Relaxed point defects in MgGa2I8 (C2/m)

Each is one defect in a periodic cell, named by the atoms that it adds and removes. Nearby atoms may have rearranged, and its site needn't be the most stable one. Unless it was free, the lattice is the bulk crystal's, which may come from another functional.

Ga in place of one I atom (Ga11I39Mg5, charge -2), relaxed in r2SCAN+rVV10:
55
Lattice="0.1252 -8.6817 -6.8386 -14.5222 0 0.2115 -7.0106 4.3409 -13.5715" pbc="T T T"
Mg -21.047 -4.364 -19.93
I -8.033 -2.3 -18.71
I -11.833 -4.286 -18.649
I -18.707 -4.4 -18.41
Ga -9.45 -4.297 -17.813
Ga -11.68 0.096 -16.173
Ga -18.589 -4.58 -15.62
I -9.299 0.093 -15.354
I -5.773 -2.435 -15.273
I -12.962 -1.984 -15.331
I -9.614 -4.246 -15.239
I -16.848 -0.124 -15.23
I -13.126 1.959 -15.119
Ga -15.992 -5.036 -14.805
Mg -7.09 -4.342 -13.727
Mg -14.355 -0.263 -13.422
I -15.415 -2.674 -12.487
I -4.521 -4.292 -11.962
I -5.227 0.086 -12.043
I -8.29 -6.324 -11.9
I -8.225 -2.339 -11.899
I -11.752 -0.023 -11.912
I -15.665 1.473 -11.773
I -8.197 2.374 -11.818
I -12.004 -4.265 -11.693
I -15.386 -6.527 -11.466
Ga -9.603 -4.298 -10.969
Ga -17.368 -0.867 -10.672
Ga -4.512 -4.183 -9.418
Ga -11.901 0.043 -9.357
I -2.151 -4.174 -8.542
I -5.863 -2.173 -8.461
I -13.481 -1.822 -8.471
I -9.539 -0.03 -8.489
I -5.846 -6.205 -8.439
I -9.624 -4.274 -8.386
I -13.111 2.127 -8.376
I -6.155 2.206 -8.335
I -13.027 -6.669 -8.209
I -16.994 0.762 -7.926
Mg -7.108 -4.218 -6.796
Mg -14.573 0.205 -6.652
I -8.357 -6.305 -5.184
I -4.585 -4.199 -5.178
I -8.387 -2.296 -5.085
I -11.944 0.084 -5.058
I -12.125 -4.24 -5.03
I -15.635 -1.886 -4.923
I -4.824 0.107 -4.786
Ga -9.756 -4.344 -4.186
Ga -2.413 0.101 -4.064
Ga -11.919 0.005 -2.477
I -9.501 -0.03 -1.755
I -13.195 -1.992 -1.458
I -2.374 0.031 -1.524

Ga in place of one I atom (Ga11I39Mg5, charge +3, atomic moments summing to 0.7 μB), relaxed in r2SCAN+rVV10:
55
Lattice="0.1252 -8.6817 -6.8386 -14.5222 0 0.2115 -7.0106 4.3409 -13.5715" pbc="T T T"
I -11.66 -4.199 -18.714
I -8.021 -2.228 -18.719
I -18.942 -4.283 -18.453
Ga -9.406 -4.463 -17.705
Ga -20.099 -2.296 -17.407
Ga -11.717 0.028 -16.155
I -9.326 0.043 -15.391
I -9.523 -4.266 -15.196
I -13.032 -1.978 -15.174
I -13.075 2.038 -15.2
I -5.766 -2.078 -15.107
I -16.757 -0.087 -15.047
Mg -7.067 -4.422 -13.624
Mg -14.129 0.038 -13.397
I -4.458 -4.246 -11.987
I -8.218 -6.394 -11.905
I -8.187 -2.373 -11.942
I -11.646 0.058 -11.863
I -11.926 -4.331 -11.786
I -15.507 2.089 -11.782
I -8.08 2.353 -11.848
I -15.437 -6.66 -11.749
I -15.442 -1.937 -11.727
I -19.238 0.019 -11.58
Ga -9.554 -4.373 -10.964
Ga -16.832 0.075 -10.891
Ga -4.488 -4.338 -9.311
Ga -11.74 -0.012 -9.296
I -2.085 -4.332 -8.625
I -5.857 -6.357 -8.492
I -5.883 -2.332 -8.481
I -9.357 0.021 -8.505
I -13.16 -6.704 -8.389
I -9.641 -4.351 -8.396
I -5.891 2.319 -8.398
I -13.097 -2.035 -8.345
I -16.836 -0.007 -8.251
I -13.102 1.996 -8.337
Mg -7.165 -4.359 -6.824
Mg -14.223 -0.031 -6.655
Ga -3.806 2.037 -6.722
I -4.682 -4.243 -5.165
I -8.359 -6.438 -5.086
I -8.491 -2.38 -5.104
I -15.547 -2.027 -4.965
I -11.811 -0.03 -5.021
I -4.697 0.061 -4.989
I -12.085 -4.419 -4.862
Ga -2.238 -0.063 -4.085
Ga -9.491 -4.44 -3.977
Ga -11.85 -0.009 -2.451
I -9.484 0.006 -1.652
I -2.494 -0.037 -1.571
I -13.165 -2.061 -1.503
Mg -14.421 -0.094 0.056

Ga in place of one I atom (Ga11I39Mg5, charge +1, atomic moments summing to 0.7 μB), relaxed in r2SCAN+rVV10:
55
Lattice="0.1252 -8.6817 -6.8386 -14.5222 0 0.2115 -7.0106 4.3409 -13.5715" pbc="T T T"
I -8.07 -2.327 -18.764
I -11.861 -4.299 -18.653
I -18.858 -4.35 -18.579
Ga -9.511 -4.322 -17.82
Ga -6.186 -4.179 -16.928
Ga -11.629 0.039 -16.141
I -9.241 0.032 -15.364
I -9.527 -4.259 -15.253
I -12.971 -1.968 -15.182
I -12.991 2.049 -15.204
I -5.643 -2.298 -15.1
I -16.74 -0.023 -15.089
Ga -17.721 -6.118 -13.76
Mg -7.006 -4.263 -13.516
Mg -14.214 0.041 -13.514
I -8.241 2.365 -11.953
I -8.237 -6.276 -11.862
I -4.494 -4.091 -11.857
I -8.27 -2.268 -11.873
I -11.707 0.045 -11.902
I -15.447 -1.988 -11.829
I -15.483 2.049 -11.79
I -15.18 -6.644 -11.703
I -11.944 -4.296 -11.744
I -19.229 0.068 -11.61
Ga -9.583 -4.28 -10.886
Ga -16.823 0.022 -10.918
Ga -4.503 -4.3 -9.272
Ga -11.771 -0.006 -9.341
I -2.096 -4.369 -8.568
I -9.406 0.038 -8.517
I -13.067 -6.665 -8.364
I -5.873 -6.322 -8.439
I -5.882 -2.294 -8.372
I -13.084 -2.032 -8.366
I -13.109 2.005 -8.351
I -6.107 2.279 -8.372
I -9.643 -4.314 -8.326
I -16.79 -0.137 -8.323
Mg -7.136 -4.33 -6.72
Mg -14.179 -0.036 -6.632
I -4.562 0.407 -5.214
I -4.584 -4.259 -5.138
I -8.351 -6.346 -5.03
I -8.348 -2.33 -5.033
I -15.57 -1.982 -4.997
I -11.723 -0.016 -5.041
I -12.09 -4.348 -4.881
Ga -2.241 0.067 -4.188
Ga -9.705 -4.334 -4.086
Ga -11.862 -0.016 -2.471
I -2.47 0.015 -1.661
I -13.247 -2.027 -1.575
I -9.511 -0.012 -1.6
Mg -14.35 -0.015 0.121

Ga in place of one I atom (Ga11I39Mg5, charge -1, atomic moments summing to 0.7 μB), loosely relaxed in r2SCAN+rVV10:
55
Lattice="0.1252 -8.6817 -6.8386 -14.5222 0 0.2115 -7.0106 4.3409 -13.5715" pbc="T T T"
Mg -21.119 -4.368 -19.986
I -8.04 -2.336 -18.693
I -11.804 -4.344 -18.646
I -18.762 -4.425 -18.436
Ga -9.434 -4.34 -17.79
Ga -11.673 0.024 -16.188
Ga -18.602 -4.641 -15.661
I -9.303 0.042 -15.355
I -13.005 -2.012 -15.275
I -9.599 -4.298 -15.23
I -5.737 -2.472 -15.242
I -16.841 -0.125 -15.219
I -13.084 1.962 -15.197
Ga -16.097 -5.114 -14.551
Mg -7.073 -4.377 -13.699
Mg -14.326 -0.113 -13.535
I -15.5 -2.332 -12.21
I -4.539 -4.358 -11.979
I -8.325 -6.325 -11.895
I -8.249 -2.332 -11.936
I -11.789 0.002 -11.907
I -4.847 -0.048 -11.851
I -15.537 1.842 -11.911
I -8.2 2.326 -11.855
I -12.019 -4.247 -11.703
I -15.473 -6.553 -11.563
Ga -9.62 -4.292 -10.958
Ga -16.911 -0.275 -10.818
Ga -4.569 -4.239 -9.427
Ga -11.922 0.072 -9.351
I -2.197 -4.094 -8.601
I -5.929 -2.244 -8.462
I -9.563 0.014 -8.495
I -5.858 -6.273 -8.442
I -9.67 -4.274 -8.387
I -13.419 -1.841 -8.412
I -13.171 2.142 -8.343
I -6.156 2.166 -8.336
I -13.063 -6.69 -8.24
I -16.972 0.63 -8.043
Mg -7.135 -4.279 -6.792
Mg -14.501 0.156 -6.612
I -8.393 -6.326 -5.162
I -4.605 -4.29 -5.187
I -8.394 -2.312 -5.1
I -12.145 -4.262 -5.003
I -11.946 0.07 -5.038
I -15.647 -1.89 -4.926
I -4.84 0.063 -4.87
Ga -9.769 -4.334 -4.194
Ga -2.465 0.062 -4.063
Ga -11.932 -0.021 -2.457
I -9.522 -0.065 -1.743
I -13.242 -2.024 -1.466
I -2.419 0.056 -1.523
